Relaxed surfaces of Ni8Ru (I4/mmm)

Miller indices refer to the conventional cell with roughly a = 7.6 Å, c = 3.6 Å. A slab's termination, or an adsorbate's site, needn't be the most stable one. Unless it was free, the lattice is the bulk crystal's, which may come from another functional.

A (301) slab (48 Ni and 6 Ru atoms, net moment 48 μB), relaxed in r2SCAN:
54
Lattice="7.476 0 0 3.738 6.4947 0 0 0 24.6373" pbc="T T F"
Ni 7.476 1.466 7.244
Ru 3.738 3.591 7.219
Ni 5.016 5.766 7.24
Ni 9.936 5.766 7.24
Ni 2.49 1.417 7.26
Ni 4.986 1.417 7.26
Ni 6.256 3.599 7.279
Ni 8.696 3.599 7.279
Ni 7.476 5.777 7.29
Ru 3.738 6.491 9.235
Ni 2.512 0.001 9.285
Ni 4.964 0.001 9.285
Ni 1.264 2.169 9.257
Ni 3.738 2.155 9.256
Ni 6.212 2.169 9.257
Ni 2.494 4.317 9.259
Ni 4.982 4.317 9.259
Ni 7.476 4.351 9.266
Ni 1.255 0.723 11.308
Ni 3.738 0.745 11.286
Ni 6.221 0.723 11.308
Ni 2.51 2.896 11.297
Ni 4.966 2.896 11.297
Ru 7.476 2.89 11.295
Ni 3.738 5.051 11.313
Ni 6.214 5.063 11.292
Ni 8.738 5.063 11.292
Ni 2.483 1.469 13.329
Ni 4.993 1.469 13.329
Ni 3.738 3.635 13.325
Ni 6.214 3.624 13.345
Ni 8.738 3.624 13.345
Ni 4.966 5.791 13.34
Ru 7.476 5.796 13.342
Ni 9.986 5.791 13.34
Ni 7.476 1.447 13.352
Ni 2.474 0.023 15.38
Ni 5.002 0.023 15.38
Ni 7.476 0.037 15.382
Ru 3.738 2.196 15.402
Ni 6.25 2.191 15.353
Ni 8.702 2.191 15.353
Ni 7.476 4.335 15.371
Ni 4.982 4.37 15.378
Ni 9.97 4.37 15.378
Ni 7.476 2.91 17.347
Ni 3.738 0.726 17.393
Ni 1.248 0.775 17.378
Ni 6.228 0.775 17.378
Ni 2.46 2.921 17.397
Ni 5.016 2.921 17.397
Ru 3.738 5.095 17.418
Ni 6.256 5.088 17.358
Ni 8.696 5.088 17.358

A (110) slab (16 Ni and 2 Ru atoms, net moment 15.5 μB), relaxed in r2SCAN:
18
Lattice="3.5408 0 0 1.7704 5.2863 0 0 0 23.2634" pbc="T T F"
Ni 0 0 7.237
Ni 1.77 1.815 7.302
Ni 3.541 3.471 7.302
Ru 1.77 0 8.934
Ni 3.541 1.776 9.006
Ni 1.77 3.511 9.006
Ni 0 0 10.765
Ni 1.77 1.768 10.768
Ni 3.541 3.519 10.768
Ni 1.77 0 12.498
Ni 3.541 1.768 12.496
Ni 1.77 3.519 12.496
Ru 0 0 14.329
Ni 1.77 1.776 14.257
Ni 3.541 3.511 14.257
Ni 1.77 0 16.027
Ni 3.541 1.815 15.961
Ni 1.77 3.471 15.961

A (100) slab (24 Ni and 3 Ru atoms, net moment 23.8 μB), relaxed in r2SCAN:
27
Lattice="3.5408 0 0 0 7.476 0 0 0 24.4112" pbc="T T F"
Ni 0 0 7.347
Ni 0 2.445 7.306
Ni 0 5.031 7.306
Ru 1.77 3.738 8.385
Ni 1.77 1.217 8.469
Ni 1.77 6.259 8.469
Ni 0 0 9.726
Ni 0 2.487 9.725
Ni 0 4.989 9.725
Ni 1.77 1.266 10.957
Ni 1.77 3.738 10.968
Ni 1.77 6.21 10.957
Ru 0 0 12.206
Ni 0 2.515 12.206
Ni 0 4.961 12.206
Ni 1.77 3.738 13.443
Ni 1.77 1.266 13.454
Ni 1.77 6.21 13.454
Ni 0 0 14.685
Ni 0 2.487 14.686
Ni 0 4.989 14.686
Ni 1.77 1.217 15.943
Ni 1.77 6.259 15.943
Ru 1.77 3.738 16.026
Ni 0 0 17.064
Ni 0 2.445 17.106
Ni 0 5.031 17.106

A (411) slab (56 Ni and 7 Ru atoms, net moment 56.1 μB), relaxed in r2SCAN:
63
Lattice="7.4936 0 0 1.2197 8.1817 0 0 0 25.2087" pbc="T T F"
Ni 6.217 0.038 7.315
Ni 1.275 0.142 7.301
Ni 3.795 0.127 7.35
Ni 1.218 6.218 7.806
Ru 3.736 6.244 7.79
Ni 6.243 6.213 7.806
Ni 4.988 4.161 8.342
Ni 2.474 4.166 8.36
Ni 7.473 4.186 8.368
Ni 1.247 2.136 8.846
Ni 3.7 2.107 8.789
Ni 6.246 2.115 8.777
Ru 0.008 0.024 9.365
Ni 2.509 0.005 9.385
Ni 6.203 8.165 9.377
Ni 2.481 6.079 9.934
Ni 4.983 6.071 9.928
Ni 7.467 6.075 9.956
Ni 3.733 4.004 10.443
Ni 1.214 3.998 10.454
Ni 6.239 4.007 10.464
Ru 4.985 1.898 10.942
Ni 2.474 1.892 10.978
Ni 7.49 1.913 11
Ni 2.472 7.992 11.546
Ni 4.952 7.977 11.529
Ni 7.458 7.987 11.542
Ni 1.219 5.918 12.074
Ni 3.726 5.917 12.068
Ni 6.211 5.906 12.063
Ru 2.474 3.813 12.604
Ni 4.983 3.817 12.601
Ni 7.46 3.809 12.608
Ni 1.223 1.709 13.141
Ni 3.73 1.708 13.134
Ni 6.231 1.719 13.146
Ni 1.216 7.83 13.68
Ni 3.697 7.815 13.662
Ni 6.204 7.821 13.667
Ni 2.475 5.733 14.23
Ni 4.952 5.713 14.209
Ru 7.458 5.728 14.267
Ni 6.204 3.619 14.744
Ni 1.216 3.621 14.765
Ni 3.735 3.628 14.754
Ni 2.468 1.547 15.274
Ni 4.976 1.551 15.252
Ni 7.46 1.554 15.28
Ni 2.44 7.621 15.823
Ru 4.94 7.602 15.844
Ni 7.459 7.643 15.831
Ni 1.249 5.519 16.42
Ni 3.702 5.49 16.363
Ni 6.197 5.511 16.431
Ni 4.969 3.44 16.84
Ni 2.474 3.46 16.849
Ni 7.454 3.465 16.867
Ru 1.213 1.382 17.418
Ni 3.731 1.408 17.403
Ni 6.199 1.413 17.403
Ni 1.154 7.498 17.859
Ni 3.674 7.484 17.908
Ni 6.225 7.588 17.893
